Relaxed structures from a DFT study of HfCl4 adsorbed on bare rutile SnO2(110)

They can include metastable forms and reference structures, such as a clean host or a free molecule. Learned potentials proposed many of the starting structures, and made any amorphous part.

A slab (Cl4HfO96Sn48), relaxed in r2SCAN+rVV10 with the first 72 atoms held:
149
Lattice="11.7086 0 0 4.0184 10.9974 0 0 0 34" pbc="T T F"
O 7.163 0.916 5
O 9.784 2.749 5
O 12.405 4.582 5
O 3.318 6.415 5
O 5.939 8.248 5
O 8.56 10.081 5
Sn 5.852 0 6.164
Sn 8.473 1.833 6.164
Sn 11.095 3.666 6.164
Sn 13.716 5.498 6.164
Sn 4.628 7.331 6.164
Sn 7.25 9.164 6.164
O 9.682 0.104 6.285
O 4.644 1.728 6.286
O 12.303 1.937 6.285
O 7.265 3.561 6.286
O 3.216 3.77 6.285
O 9.886 5.394 6.286
O 5.837 5.603 6.285
O 12.507 7.226 6.286
O 8.458 7.436 6.285
O 3.42 9.059 6.286
O 11.079 9.269 6.285
O 6.041 10.892 6.286
Sn 11.706 0 6.57
Sn 2.619 1.833 6.57
Sn 5.24 3.666 6.57
Sn 7.861 5.498 6.57
Sn 10.482 7.331 6.57
Sn 13.104 9.164 6.57
O 7.163 0.916 7.616
O 9.784 2.749 7.616
O 12.405 4.582 7.616
O 3.318 6.415 7.616
O 5.939 8.248 7.616
O 8.56 10.08 7.616
O 11.706 0 8.556
O 2.619 1.833 8.556
O 5.24 3.666 8.556
O 7.861 5.499 8.556
O 10.482 7.332 8.556
O 13.103 9.165 8.556
Sn 7.163 0.916 9.634
Sn 9.784 2.749 9.634
Sn 12.405 4.582 9.634
Sn 3.317 6.415 9.634
Sn 5.939 8.248 9.634
Sn 8.56 10.081 9.634
O 9.226 0.756 9.745
O 5.099 1.077 9.744
O 11.848 2.589 9.745
O 7.72 2.91 9.744
O 2.76 4.421 9.745
O 10.341 4.743 9.744
O 5.381 6.254 9.745
O 12.962 6.576 9.744
O 8.002 8.087 9.745
O 3.875 8.409 9.744
O 10.623 9.92 9.745
O 6.496 10.242 9.744
Sn 1.308 0.916 9.898
Sn 3.929 2.749 9.898
Sn 6.551 4.582 9.898
Sn 9.172 6.415 9.898
Sn 11.793 8.248 9.898
Sn 14.414 10.081 9.898
O 11.706 0 11.166
O 2.619 1.833 11.166
O 5.24 3.666 11.166
O 7.861 5.498 11.166
O 10.482 7.331 11.166
O 13.104 9.164 11.166
O 7.175 0.944 11.725
O 9.774 2.762 11.746
O 12.374 4.58 11.725
O 3.325 6.415 11.717
O 5.941 8.243 11.725
O 8.557 10.073 11.717
Sn 5.855 0.004 12.967
Sn 8.488 1.845 13.049
Sn 11.078 3.655 13.049
Sn 13.709 5.497 12.967
Sn 4.626 7.336 12.998
Sn 7.245 9.168 12.998
O 9.646 0.158 13.148
O 4.676 1.669 13.129
O 12.264 1.989 13.148
O 3.169 3.825 13.11
O 12.549 7.176 13.13
O 8.416 7.492 13.148
O 3.457 9.004 13.141
O 11.043 9.33 13.111
O 6.08 10.838 13.141
O 7.296 3.518 13.178
Sn 5.225 3.662 13.217
O 9.915 5.349 13.176
Sn 7.858 5.504 13.228
O 5.798 5.66 13.15
Sn 10.489 7.343 13.22
Sn 11.705 0.001 13.257
Sn 2.614 1.834 13.255
Sn 13.103 9.169 13.254
O 7.146 0.89 14.32
O 12.434 4.588 14.32
O 3.315 6.41 14.33
O 5.935 8.253 14.347
O 8.565 10.078 14.331
O 9.789 2.742 14.42
O 5.159 3.671 15.222
O 10.498 7.406 15.226
O 2.622 1.833 15.275
O 7.829 5.55 15.269
O 13.102 9.16 15.274
O 4.033 10.972 15.274
Sn 7.151 0.912 16.301
Sn 12.411 4.59 16.302
Sn 3.319 6.417 16.316
Sn 5.927 8.262 16.341
Sn 8.556 10.078 16.317
O 7.69 2.869 16.42
O 10.388 4.755 16.429
Sn 9.765 2.774 16.508
Sn 6.499 4.545 16.543
O 9.149 0.799 16.574
O 5.129 1.025 16.595
O 11.831 2.675 16.576
O 2.73 4.488 16.622
O 5.367 6.302 16.576
Sn 9.223 6.448 16.561
O 12.999 6.528 16.593
O 7.958 8.115 16.594
O 3.91 8.344 16.628
O 10.57 9.97 16.62
O 6.543 10.186 16.625
Sn 1.296 0.936 16.723
Sn 3.915 2.744 16.741
Sn 11.802 8.26 16.737
Sn 14.399 10.099 16.724
O 5.278 3.697 17.841
O 7.933 5.38 17.824
O 10.446 7.311 17.847
O 11.691 0.021 17.881
O 2.62 1.824 17.901
O 13.11 9.16 17.9
Cl 9.582 3.015 18.962
Hf 7.981 5.186 19.81
Cl 6.56 7.07 19.977
Cl 6.767 3.587 20.953
Cl 9.839 5.898 20.971

A slab (Cl4HfO96Sn48), relaxed in r2SCAN+rVV10 with the first 72 atoms held:
149
Lattice="11.7086 0 0 4.0184 10.9974 0 0 0 34" pbc="T T F"
O 7.163 0.916 5
O 9.784 2.749 5
O 12.405 4.582 5
O 3.318 6.415 5
O 5.939 8.248 5
O 8.56 10.081 5
Sn 5.852 0 6.164
Sn 8.473 1.833 6.164
Sn 11.095 3.666 6.164
Sn 13.716 5.498 6.164
Sn 4.628 7.331 6.164
Sn 7.25 9.164 6.164
O 9.682 0.104 6.285
O 4.644 1.728 6.286
O 12.303 1.937 6.285
O 7.265 3.561 6.286
O 3.216 3.77 6.285
O 9.886 5.394 6.286
O 5.837 5.603 6.285
O 12.507 7.226 6.286
O 8.458 7.436 6.285
O 3.42 9.059 6.286
O 11.079 9.269 6.285
O 6.041 10.892 6.286
Sn 11.706 0 6.57
Sn 2.619 1.833 6.57
Sn 5.24 3.666 6.57
Sn 7.861 5.498 6.57
Sn 10.482 7.331 6.57
Sn 13.104 9.164 6.57
O 7.163 0.916 7.616
O 9.784 2.749 7.616
O 12.405 4.582 7.616
O 3.318 6.415 7.616
O 5.939 8.248 7.616
O 8.56 10.08 7.616
O 11.706 0 8.556
O 2.619 1.833 8.556
O 5.24 3.666 8.556
O 7.861 5.499 8.556
O 10.482 7.332 8.556
O 13.103 9.165 8.556
Sn 7.163 0.916 9.634
Sn 9.784 2.749 9.634
Sn 12.405 4.582 9.634
Sn 3.317 6.415 9.634
Sn 5.939 8.248 9.634
Sn 8.56 10.081 9.634
O 9.226 0.756 9.745
O 5.099 1.077 9.744
O 11.848 2.589 9.745
O 7.72 2.91 9.744
O 2.76 4.421 9.745
O 10.341 4.743 9.744
O 5.381 6.254 9.745
O 12.962 6.576 9.744
O 8.002 8.087 9.745
O 3.875 8.409 9.744
O 10.623 9.92 9.745
O 6.496 10.242 9.744
Sn 1.308 0.916 9.898
Sn 3.929 2.749 9.898
Sn 6.551 4.582 9.898
Sn 9.172 6.415 9.898
Sn 11.793 8.248 9.898
Sn 14.414 10.081 9.898
O 11.706 0 11.166
O 2.619 1.833 11.166
O 5.24 3.666 11.166
O 7.861 5.498 11.166
O 10.482 7.331 11.166
O 13.104 9.164 11.166
O 7.129 0.93 11.749
O 9.763 2.742 11.713
O 12.447 4.588 11.723
O 3.323 6.395 11.748
O 5.925 8.247 11.726
O 8.559 10.118 11.742
Sn 11.091 3.674 12.941
Sn 8.458 1.828 13.02
Sn 4.609 7.329 13.039
Sn 7.252 9.172 12.995
Sn 5.849 -0.001 13.071
O 9.633 0.164 13.129
O 12.257 1.993 13.103
O 7.309 3.517 13.14
O 9.922 5.343 13.117
Sn 2.023 5.519 13.067
O 5.804 5.66 13.13
O 12.541 7.176 13.147
O 8.422 7.5 13.124
O 3.451 9.014 13.145
O 11.037 9.326 13.145
O 6.065 10.84 13.135
Sn 11.69 0.003 13.245
O 4.666 1.694 13.228
Sn 2.594 1.82 13.189
Sn 5.26 3.684 13.193
O 3.186 3.811 13.226
Sn 7.868 5.515 13.244
Sn 10.48 7.335 13.251
Sn 13.099 9.166 13.256
O 9.815 2.754 14.313
O 12.371 4.558 14.308
O 5.953 8.244 14.309
O 7.159 0.939 14.4
O 3.322 6.423 14.433
O 8.535 10.089 14.39
O 2.515 1.785 15.225
O 5.315 3.728 15.226
O 11.674 0.056 15.263
O 7.886 5.51 15.26
O 10.457 7.32 15.263
O 13.099 9.193 15.264
Sn 3.864 2.833 16.266
Sn 9.807 2.751 16.293
Sn 12.364 4.619 16.283
Sn 5.931 8.228 16.285
Sn 7.197 0.915 16.437
O 2.676 4.433 16.427
Sn 8.549 10.052 16.429
O 7.767 2.902 16.485
O 5.38 6.27 16.515
O 12.933 6.523 16.488
O 3.947 8.408 16.508
O 10.577 9.985 16.498
O 6.492 10.201 16.488
O 9.241 0.842 16.586
O 5.085 1.094 16.602
O 10.36 4.676 16.612
Sn 3.293 6.449 16.552
O 7.922 8.11 16.58
Sn 1.288 0.881 16.693
O 11.864 2.658 16.653
Sn 6.593 4.602 16.681
Sn 9.16 6.424 16.724
Sn 11.777 8.262 16.695
Sn 14.423 10.084 16.715
O 2.86 1.835 17.843
O 5.155 3.437 17.828
O 0.019 0.017 17.905
O 7.86 5.462 17.904
O 10.453 7.368 17.874
O 13.089 9.189 17.86
Hf 4.617 1.776 18.867
Cl 3.3 6.283 18.901
Cl 7.08 1.16 18.98
Cl 8.368 10.251 18.979
Cl 4.204 2.372 21.053
